Relaxed structures from a DFT study of atomic F adsorbed on Ir(111), with a quarter layer of O in fcc hollows (2×2)

They can include metastable forms and reference structures, such as a clean host or a free molecule. Learned potentials proposed many of the starting structures, and made any amorphous part.

A slab (FIr64O4), relaxed in rev-vdW-DF2 with the first 32 atoms held:
69
Lattice="10.9141 0 0 -5.4571 9.4519 0 0 0 25.1625" pbc="T T F"
Ir 0 1.575 5.032
Ir 2.729 1.575 5.032
Ir 5.457 1.575 5.032
Ir 8.186 1.575 5.032
Ir -1.364 3.938 5.032
Ir 1.364 3.938 5.032
Ir 4.092 3.938 5.032
Ir 6.821 3.938 5.032
Ir -2.729 6.302 5.032
Ir 0 6.302 5.032
Ir 2.729 6.302 5.032
Ir 5.457 6.302 5.032
Ir -4.092 8.664 5.032
Ir -1.364 8.664 5.032
Ir 1.364 8.664 5.032
Ir 4.092 8.664 5.032
Ir 1.364 0.788 7.26
Ir 4.092 0.788 7.26
Ir 6.821 0.788 7.26
Ir 9.55 0.788 7.26
Ir 0 3.15 7.26
Ir 2.729 3.15 7.26
Ir 5.457 3.15 7.26
Ir 8.186 3.15 7.26
Ir -1.364 5.514 7.26
Ir 1.364 5.514 7.26
Ir 4.092 5.514 7.26
Ir 6.821 5.514 7.26
Ir -2.729 7.877 7.26
Ir 0 7.877 7.26
Ir 2.729 7.877 7.26
Ir 5.457 7.877 7.26
Ir 4.095 2.364 9.442
Ir 2.733 4.723 9.436
Ir 5.459 4.723 9.44
Ir -4.089 7.089 9.44
Ir 1.367 7.09 9.439
Ir -5.452 9.45 9.436
Ir -2.728 9.45 9.442
Ir 0.007 9.448 9.44
Ir 2.729 9.449 9.439
Ir -1.363 2.376 9.472
Ir 1.365 2.363 9.46
Ir 6.824 2.362 9.458
Ir -2.712 4.716 9.466
Ir -0.011 4.718 9.472
Ir -1.362 7.087 9.458
Ir 4.096 7.087 9.461
Ir 4.095 3.939 11.633
Ir -4.092 8.662 11.633
Ir 1.369 8.662 11.634
Ir 0.071 1.59 11.698
Ir 2.676 1.605 11.707
Ir 5.507 1.603 11.704
Ir 8.111 1.596 11.698
Ir -1.361 3.936 11.685
Ir 1.387 3.87 11.698
Ir 6.799 3.866 11.7
Ir 2.784 6.333 11.705
Ir 5.397 6.336 11.704
Ir -2.677 6.357 11.7
Ir -0.055 6.355 11.698
Ir -1.364 8.607 11.704
Ir 4.093 8.6 11.705
O 4.093 0.787 12.925
O 9.547 0.795 12.905
O 1.357 5.513 12.905
O 6.827 5.51 12.903
F -1.374 3.944 13.637

A slab (FIr64O4), relaxed in vdW-DF2 with the first 32 atoms held:
69
Lattice="11.2731 0 0 -5.6365 9.7628 0 0 0 25.99" pbc="T T F"
Ir 0 1.627 5.198
Ir 2.818 1.627 5.198
Ir 5.637 1.627 5.198
Ir 8.455 1.627 5.198
Ir -1.409 4.068 5.198
Ir 1.409 4.068 5.198
Ir 4.227 4.068 5.198
Ir 7.045 4.068 5.198
Ir -2.818 6.509 5.198
Ir 0 6.509 5.198
Ir 2.818 6.509 5.198
Ir 5.637 6.509 5.198
Ir -4.227 8.949 5.198
Ir -1.409 8.949 5.198
Ir 1.409 8.949 5.198
Ir 4.227 8.949 5.198
Ir 1.409 0.814 7.499
Ir 4.227 0.814 7.499
Ir 7.045 0.814 7.499
Ir 9.864 0.814 7.499
Ir 0 3.254 7.499
Ir 2.818 3.254 7.499
Ir 5.637 3.254 7.499
Ir 8.455 3.254 7.499
Ir -1.409 5.695 7.499
Ir 1.409 5.695 7.499
Ir 4.227 5.695 7.499
Ir 7.045 5.695 7.499
Ir -2.818 8.136 7.499
Ir 0 8.136 7.499
Ir 2.818 8.136 7.499
Ir 5.637 8.136 7.499
Ir 2.817 -0.001 9.74
Ir 8.455 0 9.739
Ir 4.228 2.443 9.74
Ir 2.822 4.877 9.734
Ir 5.64 4.879 9.741
Ir -4.224 7.321 9.741
Ir 1.41 7.322 9.739
Ir -5.631 9.761 9.734
Ir 0.008 9.758 9.736
Ir 1.408 2.442 9.765
Ir 7.044 2.442 9.765
Ir -1.41 2.455 9.781
Ir -2.799 4.87 9.773
Ir -0.013 4.874 9.781
Ir -1.411 7.323 9.765
Ir 4.227 7.322 9.766
Ir 4.23 4.071 12.004
Ir -4.229 8.946 12.004
Ir 1.417 8.945 12.005
Ir 0.123 1.663 12.1
Ir 2.742 1.671 12.114
Ir 5.706 1.666 12.11
Ir 8.324 1.669 12.101
Ir 1.439 3.943 12.1
Ir 7.014 3.941 12.103
Ir -1.405 4.065 12.056
Ir -2.724 6.599 12.103
Ir -0.102 6.601 12.101
Ir 2.917 6.565 12.107
Ir 5.531 6.569 12.107
Ir 4.228 8.836 12.107
Ir -1.408 8.869 12.109
O 9.861 0.824 13.203
O 1.398 5.692 13.203
O 7.053 5.691 13.202
O 4.226 0.815 13.285
F -1.415 4.072 14.055

A slab (FIr64O4), relaxed in RPBE with the first 32 atoms held:
69
Lattice="10.9911 0 0 -5.4956 9.5186 0 0 0 25.34" pbc="T T F"
Ir 0 1.586 5.068
Ir 2.748 1.586 5.068
Ir 5.496 1.586 5.068
Ir 8.244 1.586 5.068
Ir -1.373 3.966 5.068
Ir 1.373 3.966 5.068
Ir 4.121 3.966 5.068
Ir 6.869 3.966 5.068
Ir -2.748 6.346 5.068
Ir 0 6.346 5.068
Ir 2.748 6.346 5.068
Ir 5.496 6.346 5.068
Ir -4.121 8.725 5.068
Ir -1.373 8.725 5.068
Ir 1.373 8.725 5.068
Ir 4.121 8.725 5.068
Ir 1.373 0.794 7.311
Ir 4.121 0.794 7.311
Ir 6.869 0.794 7.311
Ir 9.617 0.794 7.311
Ir 0 3.173 7.311
Ir 2.748 3.173 7.311
Ir 5.496 3.173 7.311
Ir 8.244 3.173 7.311
Ir -1.373 5.553 7.311
Ir 1.373 5.553 7.311
Ir 4.121 5.553 7.311
Ir 6.869 5.553 7.311
Ir -2.748 7.932 7.311
Ir 0 7.932 7.311
Ir 2.748 7.932 7.311
Ir 5.496 7.932 7.311
Ir -1.372 2.394 9.538
Ir 1.375 2.379 9.525
Ir 4.124 2.381 9.505
Ir 6.873 2.379 9.523
Ir -2.729 4.749 9.532
Ir -0.012 4.751 9.538
Ir 2.753 4.755 9.499
Ir 5.498 4.755 9.504
Ir -4.117 7.139 9.504
Ir -1.371 7.137 9.523
Ir 1.376 7.14 9.502
Ir 4.125 7.137 9.524
Ir -5.49 9.516 9.499
Ir -2.748 9.516 9.505
Ir 0.007 9.515 9.502
Ir 2.748 9.516 9.502
Ir 4.123 3.967 11.709
Ir -4.121 8.724 11.709
Ir 1.378 8.723 11.71
Ir 0.073 1.601 11.78
Ir 2.695 1.617 11.79
Ir 5.546 1.615 11.788
Ir 8.166 1.607 11.78
Ir 1.398 3.895 11.78
Ir 6.845 3.891 11.782
Ir -1.37 3.964 11.776
Ir -2.695 6.404 11.782
Ir -0.057 6.403 11.78
Ir 2.806 6.379 11.787
Ir 5.432 6.382 11.786
Ir -1.373 8.668 11.788
Ir 4.122 8.658 11.787
O 4.122 0.793 13.02
O 9.614 0.796 12.995
O 1.37 5.554 12.995
O 6.872 5.551 12.992
F -1.382 3.971 13.745
